Relaxed structures from a DFT study of an adlayer of CN on Al-terminated RuAl(100)

They can include metastable forms and reference structures, such as a clean host or a free molecule. Learned potentials proposed many of the starting structures, and made any amorphous part.

A slab (Al48C6N6Ru36), relaxed in rev-vdW-DF2 with the first 48 atoms held:
96
Lattice="10.7907 0 0 -4.1503 9.9606 0 0 0 25" pbc="T T F"
Al 0 0 6
Al 4.15 0.83 6
Al 8.3 1.66 6
Al 1.66 2.49 6
Al 5.81 3.32 6
Al -0.83 4.15 6
Al 3.32 4.98 6
Al 7.471 5.81 6
Al 0.83 6.64 6
Al 4.98 7.471 6
Al -1.66 8.3 6
Al 2.49 9.131 6
Ru 2.075 0.415 7.496
Ru 6.225 1.245 7.496
Ru -0.415 2.075 7.496
Ru 3.735 2.905 7.496
Ru 7.886 3.735 7.496
Ru 1.245 4.565 7.496
Ru 5.395 5.395 7.496
Ru -1.245 6.225 7.496
Ru 2.905 7.056 7.496
Ru 7.055 7.886 7.496
Ru 0.415 8.716 7.496
Ru 4.565 9.546 7.496
Al 0 0 8.993
Al 4.15 0.83 8.993
Al 8.3 1.66 8.993
Al 1.66 2.49 8.993
Al 5.81 3.32 8.993
Al -0.83 4.15 8.993
Al 3.32 4.98 8.993
Al 7.471 5.81 8.993
Al 0.83 6.64 8.993
Al 4.98 7.471 8.993
Al -1.66 8.3 8.993
Al 2.49 9.131 8.993
Ru 2.075 0.415 10.489
Ru 6.225 1.245 10.489
Ru -0.415 2.075 10.489
Ru 3.735 2.905 10.489
Ru 7.886 3.735 10.489
Ru 1.245 4.565 10.489
Ru 5.395 5.395 10.489
Ru -1.245 6.225 10.489
Ru 2.905 7.056 10.489
Ru 7.055 7.886 10.489
Ru 0.415 8.716 10.489
Ru 4.565 9.546 10.489
Al 0.026 0.039 11.992
Al 4.127 0.79 11.993
Al 8.328 1.699 11.994
Al 1.635 2.452 11.993
Al 5.836 3.358 11.993
Al -0.857 4.111 11.994
Al 3.344 5.02 11.992
Al 7.445 5.771 11.992
Al 0.857 6.677 11.991
Al 4.955 7.432 11.993
Al -1.634 8.339 11.993
Al 2.464 9.093 11.991
Ru 6.23 1.25 13.426
Ru 3.736 2.905 13.425
Ru 1.241 4.56 13.426
Ru -1.243 6.225 13.424
Ru 7.056 7.885 13.422
Ru 4.564 9.546 13.425
Ru 2.077 0.415 13.612
Ru -0.413 2.074 13.614
Ru 7.884 3.736 13.615
Ru 5.395 5.395 13.612
Ru 2.906 7.058 13.611
Ru 0.415 8.712 13.612
Al 4.167 0.84 14.906
Al 8.306 1.66 14.933
Al 1.659 2.483 14.935
Al 5.812 3.327 14.935
Al -0.834 4.15 14.932
Al 3.305 4.969 14.906
Al 7.481 5.827 14.91
Al 0.828 6.624 14.91
Al 4.981 7.467 14.927
Al -1.66 8.303 14.927
Al 2.493 9.146 14.91
Al 6.631 9.943 14.91
C 7.342 0.199 16.58
C 4.842 1.866 16.577
C 2.631 3.941 16.578
C 0.132 5.608 16.579
C -2.626 6.859 16.576
C 5.949 8.908 16.576
N 8.001 1.134 16.884
N 5.45 2.833 16.887
N 2.022 2.974 16.887
N -0.527 4.674 16.884
N -1.992 7.808 16.891
N 5.315 7.959 16.891

A slab (Al48C8N8Ru36), relaxed in rev-vdW-DF2 with the first 48 atoms held:
100
Lattice="10.7907 0 0 -4.1503 9.9606 0 0 0 25" pbc="T T F"
Al 0 0 6
Al 4.15 0.83 6
Al 8.3 1.66 6
Al 1.66 2.49 6
Al 5.81 3.32 6
Al -0.83 4.15 6
Al 3.32 4.98 6
Al 7.471 5.81 6
Al 0.83 6.64 6
Al 4.98 7.471 6
Al -1.66 8.3 6
Al 2.49 9.131 6
Ru 2.075 0.415 7.496
Ru 6.225 1.245 7.496
Ru -0.415 2.075 7.496
Ru 3.735 2.905 7.496
Ru 7.886 3.735 7.496
Ru 1.245 4.565 7.496
Ru 5.395 5.395 7.496
Ru -1.245 6.225 7.496
Ru 2.905 7.056 7.496
Ru 7.055 7.886 7.496
Ru 0.415 8.716 7.496
Ru 4.565 9.546 7.496
Al 0 0 8.993
Al 4.15 0.83 8.993
Al 8.3 1.66 8.993
Al 1.66 2.49 8.993
Al 5.81 3.32 8.993
Al -0.83 4.15 8.993
Al 3.32 4.98 8.993
Al 7.471 5.81 8.993
Al 0.83 6.64 8.993
Al 4.98 7.471 8.993
Al -1.66 8.3 8.993
Al 2.49 9.131 8.993
Ru 2.075 0.415 10.489
Ru 6.225 1.245 10.489
Ru -0.415 2.075 10.489
Ru 3.735 2.905 10.489
Ru 7.886 3.735 10.489
Ru 1.245 4.565 10.489
Ru 5.395 5.395 10.489
Ru -1.245 6.225 10.489
Ru 2.905 7.056 10.489
Ru 7.055 7.886 10.489
Ru 0.415 8.716 10.489
Ru 4.565 9.546 10.489
Al 0.045 0.033 11.989
Al 4.126 0.793 12.008
Al 8.333 1.703 11.975
Al 1.647 2.436 11.989
Al 5.834 3.356 11.981
Al -0.857 4.104 11.976
Al 3.347 5.027 11.975
Al 7.447 5.775 11.982
Al 0.843 6.695 11.989
Al 4.948 7.428 11.976
Al -1.636 8.337 12.008
Al 2.445 9.097 11.989
Ru 6.254 1.259 13.423
Ru 3.737 2.937 13.423
Ru 1.245 4.566 13.376
Ru -1.247 6.194 13.425
Ru 7.027 7.872 13.424
Ru 4.565 9.546 13.376
Ru -0.4 2.064 13.595
Ru 7.89 3.732 13.582
Ru 5.39 5.398 13.582
Ru 2.889 7.065 13.595
Ru 2.08 0.411 13.789
Ru 0.41 8.719 13.79
Al 4.265 1.003 14.911
Al 8.324 1.684 14.92
Al 1.645 2.635 14.911
Al 5.835 3.356 14.926
Al -0.844 4.119 14.919
Al 3.334 5.011 14.92
Al 7.446 5.774 14.925
Al 0.845 6.495 14.915
Al 4.957 7.446 14.919
Al -1.775 8.128 14.915
Al 2.63 9.173 14.912
Al 6.501 9.918 14.914
C 2.02 0.448 15.792
C 0.47 8.674 15.793
C 7.41 0.261 16.564
C 4.909 1.966 16.592
C 2.372 3.618 16.564
C 0.119 5.505 16.565
C -2.42 7.16 16.593
C 5.869 8.867 16.565
N 8.052 1.203 16.879
N 5.542 2.917 16.898
N -0.505 4.551 16.879
N 2.994 4.574 16.878
N 7.737 6.21 16.899
N 5.227 7.925 16.879
N 1.944 0.492 16.98
N 0.546 8.617 16.981

A slab (Al48C8N8Ru36), relaxed in rev-vdW-DF2 with the first 48 atoms held:
100
Lattice="10.7907 0 0 -4.1503 9.9606 0 0 0 25" pbc="T T F"
Al 0 0 6
Al 4.15 0.83 6
Al 8.3 1.66 6
Al 1.66 2.49 6
Al 5.81 3.32 6
Al -0.83 4.15 6
Al 3.32 4.98 6
Al 7.471 5.81 6
Al 0.83 6.64 6
Al 4.98 7.471 6
Al -1.66 8.3 6
Al 2.49 9.131 6
Ru 2.075 0.415 7.496
Ru 6.225 1.245 7.496
Ru -0.415 2.075 7.496
Ru 3.735 2.905 7.496
Ru 7.886 3.735 7.496
Ru 1.245 4.565 7.496
Ru 5.395 5.395 7.496
Ru -1.245 6.225 7.496
Ru 2.905 7.056 7.496
Ru 7.055 7.886 7.496
Ru 0.415 8.716 7.496
Ru 4.565 9.546 7.496
Al 0 0 8.993
Al 4.15 0.83 8.993
Al 8.3 1.66 8.993
Al 1.66 2.49 8.993
Al 5.81 3.32 8.993
Al -0.83 4.15 8.993
Al 3.32 4.98 8.993
Al 7.471 5.81 8.993
Al 0.83 6.64 8.993
Al 4.98 7.471 8.993
Al -1.66 8.3 8.993
Al 2.49 9.131 8.993
Ru 2.075 0.415 10.489
Ru 6.225 1.245 10.489
Ru -0.415 2.075 10.489
Ru 3.735 2.905 10.489
Ru 7.886 3.735 10.489
Ru 1.245 4.565 10.489
Ru 5.395 5.395 10.489
Ru -1.245 6.225 10.489
Ru 2.905 7.056 10.489
Ru 7.055 7.886 10.489
Ru 0.415 8.716 10.489
Ru 4.565 9.546 10.489
Al 0.032 0.025 11.983
Al 4.143 0.786 11.987
Al 8.327 1.688 11.968
Al 1.648 2.443 11.972
Al 5.838 3.359 11.966
Al -0.858 4.117 11.963
Al 3.337 5.031 11.979
Al 7.439 5.782 11.974
Al 0.837 6.687 11.99
Al 4.947 7.439 11.992
Al -1.631 8.329 11.995
Al 2.462 9.097 11.999
Ru 6.249 1.279 13.417
Ru 3.743 2.91 13.39
Ru 1.241 4.567 13.387
Ru -1.269 6.191 13.42
Ru 7.065 7.891 13.43
Ru 4.556 9.542 13.425
Ru -0.406 2.079 13.534
Ru 7.885 3.735 13.575
Ru 5.379 5.388 13.558
Ru 2.106 0.402 13.805
Ru 2.874 7.061 13.833
Ru 0.416 8.715 13.79
Al 4.27 1.02 14.901
Al 8.334 1.703 14.914
Al 1.625 2.613 14.853
Al 5.839 3.354 14.923
Al -0.852 4.11 14.913
Al 3.349 4.842 14.911
Al 7.441 5.767 14.92
Al 0.703 6.451 14.913
Al 5.188 7.498 14.886
Al -1.768 8.099 14.93
Al 2.6 9.339 14.935
Al 6.447 9.943 14.874
C 1.688 0.337 15.716
C 3.315 7.198 15.733
C 0.417 8.712 15.792
C 7.482 0.314 16.606
C 4.905 1.961 16.605
C 2.313 3.49 16.57
C 0.076 5.482 16.607
C -2.497 7.18 16.611
N 0.95 0.234 16.668
N 4.069 7.367 16.663
N 8.184 1.218 16.906
N 5.566 2.894 16.904
N 2.963 4.427 16.878
N -0.552 4.524 16.905
N 7.611 6.262 16.913
N 0.42 8.709 16.985

A slab (Al48C8N8Ru36), relaxed in rev-vdW-DF2 with the first 48 atoms held:
100
Lattice="10.7907 0 0 -4.1503 9.9606 0 0 0 25" pbc="T T F"
Al 0 0 6
Al 4.15 0.83 6
Al 8.3 1.66 6
Al 1.66 2.49 6
Al 5.81 3.32 6
Al -0.83 4.15 6
Al 3.32 4.98 6
Al 7.471 5.81 6
Al 0.83 6.64 6
Al 4.98 7.471 6
Al -1.66 8.3 6
Al 2.49 9.131 6
Ru 2.075 0.415 7.496
Ru 6.225 1.245 7.496
Ru -0.415 2.075 7.496
Ru 3.735 2.905 7.496
Ru 7.886 3.735 7.496
Ru 1.245 4.565 7.496
Ru 5.395 5.395 7.496
Ru -1.245 6.225 7.496
Ru 2.905 7.056 7.496
Ru 7.055 7.886 7.496
Ru 0.415 8.716 7.496
Ru 4.565 9.546 7.496
Al 0 0 8.993
Al 4.15 0.83 8.993
Al 8.3 1.66 8.993
Al 1.66 2.49 8.993
Al 5.81 3.32 8.993
Al -0.83 4.15 8.993
Al 3.32 4.98 8.993
Al 7.471 5.81 8.993
Al 0.83 6.64 8.993
Al 4.98 7.471 8.993
Al -1.66 8.3 8.993
Al 2.49 9.131 8.993
Ru 2.075 0.415 10.489
Ru 6.225 1.245 10.489
Ru -0.415 2.075 10.489
Ru 3.735 2.905 10.489
Ru 7.886 3.735 10.489
Ru 1.245 4.565 10.489
Ru 5.395 5.395 10.489
Ru -1.245 6.225 10.489
Ru 2.905 7.056 10.489
Ru 7.055 7.886 10.489
Ru 0.415 8.716 10.489
Ru 4.565 9.546 10.489
Al 0.048 0.031 11.993
Al 4.124 0.79 12.009
Al 8.332 1.7 11.973
Al 1.645 2.436 11.991
Al 5.834 3.355 11.975
Al -0.852 4.104 11.975
Al 3.345 5.025 11.974
Al 7.451 5.782 11.979
Al 0.841 6.697 11.993
Al 4.946 7.432 11.975
Al -1.636 8.337 12.014
Al 2.446 9.096 11.991
Ru 6.248 1.257 13.419
Ru 3.738 2.931 13.419
Ru 1.246 4.565 13.379
Ru -1.241 6.194 13.43
Ru 7.026 7.877 13.43
Ru 4.565 9.546 13.379
Ru -0.401 2.054 13.594
Ru 7.896 3.735 13.567
Ru 5.392 5.404 13.566
Ru 2.881 7.06 13.594
Ru 2.081 0.413 13.808
Ru 0.411 8.72 13.808
Al 4.268 1.007 14.931
Al 8.314 1.688 14.913
Al 1.644 2.636 14.913
Al 5.838 3.362 14.878
Al -0.845 4.108 14.911
Al 3.341 5.003 14.913
Al 7.447 5.774 14.916
Al 0.846 6.474 14.949
Al 4.948 7.44 14.911
Al -1.777 8.124 14.924
Al 2.631 9.172 14.913
Al 6.481 9.911 14.949
C 1.909 0.421 15.8
C 0.483 8.564 15.8
C 7.388 0.276 16.567
C 5.212 2.421 16.595
C 2.395 3.605 16.567
C 0.119 5.432 16.569
C -2.429 7.146 16.594
C 5.799 8.838 16.569
N 8.006 1.235 16.883
N 4.576 1.467 16.875
N -0.524 4.49 16.887
N 3.043 4.544 16.883
N 7.729 6.197 16.904
N 5.179 7.882 16.887
N 1.689 0.445 16.971
N 0.589 8.37 16.971

A slab (Al48C8N8Ru36), relaxed in rev-vdW-DF2 with the first 48 atoms held:
100
Lattice="10.7907 0 0 -4.1503 9.9606 0 0 0 25" pbc="T T F"
Al 0 0 6
Al 4.15 0.83 6
Al 8.3 1.66 6
Al 1.66 2.49 6
Al 5.81 3.32 6
Al -0.83 4.15 6
Al 3.32 4.98 6
Al 7.471 5.81 6
Al 0.83 6.64 6
Al 4.98 7.471 6
Al -1.66 8.3 6
Al 2.49 9.131 6
Ru 2.075 0.415 7.496
Ru 6.225 1.245 7.496
Ru -0.415 2.075 7.496
Ru 3.735 2.905 7.496
Ru 7.886 3.735 7.496
Ru 1.245 4.565 7.496
Ru 5.395 5.395 7.496
Ru -1.245 6.225 7.496
Ru 2.905 7.056 7.496
Ru 7.055 7.886 7.496
Ru 0.415 8.716 7.496
Ru 4.565 9.546 7.496
Al 0 0 8.993
Al 4.15 0.83 8.993
Al 8.3 1.66 8.993
Al 1.66 2.49 8.993
Al 5.81 3.32 8.993
Al -0.83 4.15 8.993
Al 3.32 4.98 8.993
Al 7.471 5.81 8.993
Al 0.83 6.64 8.993
Al 4.98 7.471 8.993
Al -1.66 8.3 8.993
Al 2.49 9.131 8.993
Ru 2.075 0.415 10.489
Ru 6.225 1.245 10.489
Ru -0.415 2.075 10.489
Ru 3.735 2.905 10.489
Ru 7.886 3.735 10.489
Ru 1.245 4.565 10.489
Ru 5.395 5.395 10.489
Ru -1.245 6.225 10.489
Ru 2.905 7.056 10.489
Ru 7.055 7.886 10.489
Ru 0.415 8.716 10.489
Ru 4.565 9.546 10.489
Al 0.041 0.027 11.972
Al 4.132 0.791 11.997
Al 8.317 1.696 11.959
Al 1.651 2.452 11.985
Al 5.819 3.358 11.97
Al -0.845 4.12 11.966
Al 3.336 5.018 11.993
Al 7.453 5.774 11.964
Al 0.849 6.684 12.006
Al 4.939 7.438 11.976
Al -1.62 8.324 11.993
Al 2.45 9.104 11.991
Ru 6.243 1.277 13.419
Ru 3.732 2.885 13.439
Ru 1.244 4.579 13.425
Ru -1.257 6.195 13.428
Ru 7.055 7.878 13.39
Ru 4.559 9.548 13.386
Ru -0.421 2.062 13.519
Ru 5.399 5.418 13.548
Ru 7.885 3.736 13.558
Ru 2.095 0.391 13.82
Ru 2.883 7.073 13.834
Ru 0.421 8.716 13.806
Al 8.325 1.696 14.903
Al 1.588 2.682 14.873
Al 5.841 3.368 14.883
Al -0.866 4.093 14.9
Al 3.385 4.766 14.885
Al 7.454 5.771 14.915
Al 5.114 7.499 14.903
Al -1.791 8.117 14.91
Al 2.62 9.313 14.916
Al 6.504 9.946 14.857
Al 4.29 1.004 14.954
Al 0.679 6.433 14.991
C 1.931 0.811 15.725
C 2.932 6.604 15.731
C 0.462 8.553 15.796
C 7.42 0.316 16.606
C 5.182 2.467 16.614
C 0.091 5.322 16.613
C -2.423 7.16 16.606
C 5.953 8.964 16.566
N 1.675 1.538 16.656
N 3.075 5.84 16.658
N 8.052 1.273 16.9
N 4.591 1.488 16.909
N -0.511 4.347 16.91
N 7.767 6.187 16.908
N 5.344 8 16.876
N 0.525 8.341 16.969

A slab (Al48C10N10Ru36), relaxed in rev-vdW-DF2 with the first 48 atoms held:
104
Lattice="10.7907 0 0 -4.1503 9.9606 0 0 0 25" pbc="T T F"
Al 0 0 6
Al 4.15 0.83 6
Al 8.3 1.66 6
Al 1.66 2.49 6
Al 5.81 3.32 6
Al -0.83 4.15 6
Al 3.32 4.98 6
Al 7.471 5.81 6
Al 0.83 6.64 6
Al 4.98 7.471 6
Al -1.66 8.3 6
Al 2.49 9.131 6
Ru 2.075 0.415 7.496
Ru 6.225 1.245 7.496
Ru -0.415 2.075 7.496
Ru 3.735 2.905 7.496
Ru 7.886 3.735 7.496
Ru 1.245 4.565 7.496
Ru 5.395 5.395 7.496
Ru -1.245 6.225 7.496
Ru 2.905 7.056 7.496
Ru 7.055 7.886 7.496
Ru 0.415 8.716 7.496
Ru 4.565 9.546 7.496
Al 0 0 8.993
Al 4.15 0.83 8.993
Al 8.3 1.66 8.993
Al 1.66 2.49 8.993
Al 5.81 3.32 8.993
Al -0.83 4.15 8.993
Al 3.32 4.98 8.993
Al 7.471 5.81 8.993
Al 0.83 6.64 8.993
Al 4.98 7.471 8.993
Al -1.66 8.3 8.993
Al 2.49 9.131 8.993
Ru 2.075 0.415 10.489
Ru 6.225 1.245 10.489
Ru -0.415 2.075 10.489
Ru 3.735 2.905 10.489
Ru 7.886 3.735 10.489
Ru 1.245 4.565 10.489
Ru 5.395 5.395 10.489
Ru -1.245 6.225 10.489
Ru 2.905 7.056 10.489
Ru 7.055 7.886 10.489
Ru 0.415 8.716 10.489
Ru 4.565 9.546 10.489
Al 4.169 0.868 11.921
Al -1.687 8.268 11.925
Al 8.335 1.651 11.995
Al 1.652 2.549 12.001
Al 5.784 3.31 11.969
Al -0.809 4.124 11.997
Al 3.303 4.955 11.99
Al 7.474 5.842 11.972
Al 0.808 6.567 11.952
Al 5 7.496 11.991
Al 2.548 9.174 11.95
Al 6.581 9.942 12
Ru 2.07 0.413 13.377
Ru 7.859 3.754 13.432
Ru 2.85 7.09 13.369
Ru 0.438 8.699 13.35
Ru 6.189 1.217 13.474
Ru -1.233 6.276 13.491
Ru -0.36 2.03 13.621
Ru 3.725 2.91 13.65
Ru 5.42 5.381 13.624
Ru 1.186 4.527 13.668
Ru 7.052 7.895 13.667
Ru 4.57 9.607 13.661
Al 4.182 0.735 14.819
C 1.188 0.957 14.85
Al 8.138 1.793 14.832
Al -1.016 4.25 14.836
Al 5.911 3.226 14.942
Al 3.141 5.17 14.857
Al 7.595 5.75 14.95
Al 0.797 6.67 14.891
Al 4.735 7.543 14.852
Al -1.548 8.316 14.859
Al 2.45 9.162 14.901
C 3.349 2.931 15.505
C 5.124 5.537 15.53
C 6.822 8.171 15.52
N 0.492 1.407 15.817
Al 9.815 0.136 16.03
Al 1.132 3.25 16.001
N 4.399 5.958 16.427
C -0.712 9.823 16.519
N 2.889 3.057 16.631
C 1.533 7.648 16.58
N 6.415 8.484 16.633
C 8.371 1.536 16.846
C -0.676 4.122 16.846
N 2.173 8.611 16.834
N -1.327 8.855 16.796
C 5.897 2.992 16.89
C 7.713 5.729 16.906
N 8.953 0.937 17.681
N 0.104 3.799 17.673
N 5.912 2.633 18.001
N 7.963 5.691 18.046

A slab (Al48C10N10Ru36), relaxed in rev-vdW-DF2 with the first 48 atoms held:
104
Lattice="10.7907 0 0 -4.1503 9.9606 0 0 0 25" pbc="T T F"
Al 0 0 6
Al 4.15 0.83 6
Al 8.3 1.66 6
Al 1.66 2.49 6
Al 5.81 3.32 6
Al -0.83 4.15 6
Al 3.32 4.98 6
Al 7.471 5.81 6
Al 0.83 6.64 6
Al 4.98 7.471 6
Al -1.66 8.3 6
Al 2.49 9.131 6
Ru 2.075 0.415 7.496
Ru 6.225 1.245 7.496
Ru -0.415 2.075 7.496
Ru 3.735 2.905 7.496
Ru 7.886 3.735 7.496
Ru 1.245 4.565 7.496
Ru 5.395 5.395 7.496
Ru -1.245 6.225 7.496
Ru 2.905 7.056 7.496
Ru 7.055 7.886 7.496
Ru 0.415 8.716 7.496
Ru 4.565 9.546 7.496
Al 0 0 8.993
Al 4.15 0.83 8.993
Al 8.3 1.66 8.993
Al 1.66 2.49 8.993
Al 5.81 3.32 8.993
Al -0.83 4.15 8.993
Al 3.32 4.98 8.993
Al 7.471 5.81 8.993
Al 0.83 6.64 8.993
Al 4.98 7.471 8.993
Al -1.66 8.3 8.993
Al 2.49 9.131 8.993
Ru 2.075 0.415 10.489
Ru 6.225 1.245 10.489
Ru -0.415 2.075 10.489
Ru 3.735 2.905 10.489
Ru 7.886 3.735 10.489
Ru 1.245 4.565 10.489
Ru 5.395 5.395 10.489
Ru -1.245 6.225 10.489
Ru 2.905 7.056 10.489
Ru 7.055 7.886 10.489
Ru 0.415 8.716 10.489
Ru 4.565 9.546 10.489
Al 4.169 0.867 11.921
Al -1.687 8.267 11.925
Al 2.547 9.173 11.948
Al 8.336 1.652 11.994
Al 1.652 2.55 12.001
Al 5.785 3.31 11.969
Al -0.808 4.126 11.998
Al 3.302 4.954 11.99
Al 7.474 5.842 11.973
Al 0.808 6.566 11.955
Al 4.999 7.496 11.992
Al 6.581 9.943 12
Ru 2.071 0.414 13.376
Ru 7.859 3.754 13.433
Ru 2.849 7.089 13.37
Ru 0.437 8.698 13.352
Ru 6.19 1.216 13.472
Ru -1.234 6.277 13.495
Ru -0.359 2.032 13.62
Ru 5.42 5.381 13.622
Ru 3.725 2.907 13.651
Ru 1.186 4.527 13.67
Ru 7.051 7.894 13.663
Ru 4.568 9.607 13.657
Al 4.185 0.732 14.822
C 1.189 0.963 14.847
Al 8.139 1.792 14.829
Al -1.016 4.251 14.839
Al 5.912 3.229 14.941
Al 3.144 5.164 14.855
Al 0.788 6.66 14.911
Al 4.729 7.545 14.859
Al -1.554 8.319 14.861
Al 2.444 9.153 14.883
Al 7.596 5.752 14.952
C 3.347 2.93 15.505
C 5.127 5.538 15.528
C 6.817 8.165 15.515
N 0.495 1.409 15.818
Al 9.822 0.136 16.012
Al 1.128 3.255 16.015
N 4.402 5.964 16.424
C -0.72 9.832 16.522
N 2.889 3.061 16.631
C 1.844 8.105 16.581
N 6.401 8.477 16.627
C 8.367 1.52 16.843
N 1.22 7.133 16.838
N -1.355 8.876 16.793
C 5.893 2.97 16.887
C -0.687 4.112 16.85
C 7.7 5.721 16.909
N 8.938 0.907 17.677
N 0.084 3.773 17.679
N 5.901 2.577 17.987
N 7.927 5.666 18.052

A slab (Al48C10N10Ru36), relaxed in rev-vdW-DF2 with the first 48 atoms held:
104
Lattice="10.7907 0 0 -4.1503 9.9606 0 0 0 25" pbc="T T F"
Al 0 0 6
Al 4.15 0.83 6
Al 8.3 1.66 6
Al 1.66 2.49 6
Al 5.81 3.32 6
Al -0.83 4.15 6
Al 3.32 4.98 6
Al 7.471 5.81 6
Al 0.83 6.64 6
Al 4.98 7.471 6
Al -1.66 8.3 6
Al 2.49 9.131 6
Ru 2.075 0.415 7.496
Ru 6.225 1.245 7.496
Ru -0.415 2.075 7.496
Ru 3.735 2.905 7.496
Ru 7.886 3.735 7.496
Ru 1.245 4.565 7.496
Ru 5.395 5.395 7.496
Ru -1.245 6.225 7.496
Ru 2.905 7.056 7.496
Ru 7.055 7.886 7.496
Ru 0.415 8.716 7.496
Ru 4.565 9.546 7.496
Al 0 0 8.993
Al 4.15 0.83 8.993
Al 8.3 1.66 8.993
Al 1.66 2.49 8.993
Al 5.81 3.32 8.993
Al -0.83 4.15 8.993
Al 3.32 4.98 8.993
Al 7.471 5.81 8.993
Al 0.83 6.64 8.993
Al 4.98 7.471 8.993
Al -1.66 8.3 8.993
Al 2.49 9.131 8.993
Ru 2.075 0.415 10.489
Ru 6.225 1.245 10.489
Ru -0.415 2.075 10.489
Ru 3.735 2.905 10.489
Ru 7.886 3.735 10.489
Ru 1.245 4.565 10.489
Ru 5.395 5.395 10.489
Ru -1.245 6.225 10.489
Ru 2.905 7.056 10.489
Ru 7.055 7.886 10.489
Ru 0.415 8.716 10.489
Ru 4.565 9.546 10.489
Al 8.273 1.6 11.944
Al 5.786 3.281 11.927
Al 7.492 5.851 11.923
Al 4.154 0.858 11.977
Al 1.681 2.515 11.99
Al -0.774 4.196 11.951
Al 3.26 4.957 11.999
Al 0.862 6.635 11.998
Al 4.972 7.523 11.998
Al -1.684 8.291 11.976
Al 2.503 9.104 11.995
Al 6.631 9.933 11.987
Ru -0.47 2.111 13.364
Ru 7.908 3.722 13.356
Ru 5.393 5.383 13.371
Ru 6.236 1.292 13.502
Ru -1.284 6.2 13.479
Ru 0.394 8.734 13.451
Ru 2.098 0.398 13.632
Ru 2.96 7.006 13.619
Ru 4.512 9.528 13.602
Ru 3.732 2.911 13.67
Ru 1.245 4.628 13.661
Ru 7.034 7.887 13.672
Al 1.415 2.556 14.846
Al 7.502 5.715 14.832
C 4.491 5.877 14.848
Al 0.668 6.772 14.84
Al 10.593 0.183 14.851
Al 8.27 1.686 14.884
Al 5.921 3.333 14.865
Al -0.873 4.178 14.902
Al 2.321 9.237 14.852
Al 4.275 0.765 14.963
Al -1.568 8.204 14.952
C 1.781 0.543 15.537
C 3.484 3.166 15.523
C 6.624 7.907 15.529
N 3.781 6.323 15.806
Al 4.409 8.181 15.781
Al 2.305 5.081 16.049
N 1.042 0.936 16.433
C 6.75 4.839 16.527
C 9.002 2.656 16.579
N 3.046 3.458 16.632
N 6.093 8.047 16.622
N 2.882 8.97 16.744
N -1.15 3.619 16.833
N 6.126 3.874 16.8
C 4.359 0.73 16.912
C 0.893 6.52 16.857
C -1.62 7.933 16.893
N 1.462 5.906 17.69
C 3.01 9.08 17.933
N -1.656 7.533 17.99
N 4.561 0.681 18.06

A slab (Al48C11N11Ru36), relaxed in rev-vdW-DF2 with the first 48 atoms held:
106
Lattice="10.7907 0 0 -4.1503 9.9606 0 0 0 25" pbc="T T F"
Al 0 0 6
Al 4.15 0.83 6
Al 8.3 1.66 6
Al 1.66 2.49 6
Al 5.81 3.32 6
Al -0.83 4.15 6
Al 3.32 4.98 6
Al 7.471 5.81 6
Al 0.83 6.64 6
Al 4.98 7.471 6
Al -1.66 8.3 6
Al 2.49 9.131 6
Ru 2.075 0.415 7.496
Ru 6.225 1.245 7.496
Ru -0.415 2.075 7.496
Ru 3.735 2.905 7.496
Ru 7.886 3.735 7.496
Ru 1.245 4.565 7.496
Ru 5.395 5.395 7.496
Ru -1.245 6.225 7.496
Ru 2.905 7.056 7.496
Ru 7.055 7.886 7.496
Ru 0.415 8.716 7.496
Ru 4.565 9.546 7.496
Al 0 0 8.993
Al 4.15 0.83 8.993
Al 8.3 1.66 8.993
Al 1.66 2.49 8.993
Al 5.81 3.32 8.993
Al -0.83 4.15 8.993
Al 3.32 4.98 8.993
Al 7.471 5.81 8.993
Al 0.83 6.64 8.993
Al 4.98 7.471 8.993
Al -1.66 8.3 8.993
Al 2.49 9.131 8.993
Ru 2.075 0.415 10.489
Ru 6.225 1.245 10.489
Ru -0.415 2.075 10.489
Ru 3.735 2.905 10.489
Ru 7.886 3.735 10.489
Ru 1.245 4.565 10.489
Ru 5.395 5.395 10.489
Ru -1.245 6.225 10.489
Ru 2.905 7.056 10.489
Ru 7.055 7.886 10.489
Ru 0.415 8.716 10.489
Ru 4.565 9.546 10.489
Al 4.15 0.799 11.894
Al 5.831 3.342 11.913
Al -1.659 8.317 11.943
Al 10.772 0.004 12.011
Al 8.332 1.677 11.964
Al 1.572 2.491 11.998
Al -0.785 4.107 12.02
Al 3.311 5.047 11.992
Al 7.439 5.821 11.96
Al 0.846 6.609 11.99
Al 4.949 7.499 12.019
Al 2.541 9.079 12.003
Ru 3.727 2.899 13.333
Ru 6.21 1.219 13.396
Ru 7.838 3.741 13.434
Ru -1.273 6.247 13.421
Ru 2.067 0.434 13.529
Ru 0.419 8.761 13.456
Ru 1.298 4.517 13.637
Ru 5.381 5.397 13.629
Ru 2.823 7.005 13.642
Ru 7.073 7.885 13.604
Ru 4.591 9.674 13.601
Ru -0.443 2.048 13.689
Al 4.186 0.833 14.85
Al 5.8 3.229 14.816
C 2.899 3.422 14.832
Al -1.003 4.261 14.797
Al 0.622 6.756 14.849
Al 8.111 1.81 14.893
Al 7.576 5.732 14.927
Al 4.77 7.596 14.863
Al -1.561 8.297 14.914
Al 2.44 9.16 14.94
C 1.49 0.649 15.233
C 6.758 8.022 15.44
C 5.006 5.399 15.488
N 2.229 3.875 15.817
Al 9.888 0.129 16.027
Al 0.722 2.736 15.986
Al 2.773 5.745 16.023
N 0.879 0.885 16.314
N 6.046 8.245 16.437
C 5.037 2.35 16.523
N 4.543 5.538 16.61
N -1.5 8.336 16.748
N 4.303 1.454 16.754
C -0.717 4.082 16.821
C 8.374 1.52 16.906
C 7.556 5.429 16.865
C 0.928 6.536 16.858
C 2.353 9.185 16.896
N -0.074 3.528 17.646
N 9.061 0.94 17.671
N 1.679 6.115 17.666
N 7.58 4.994 17.948
C -1.348 8.299 17.924
N 2.276 9.198 18.06
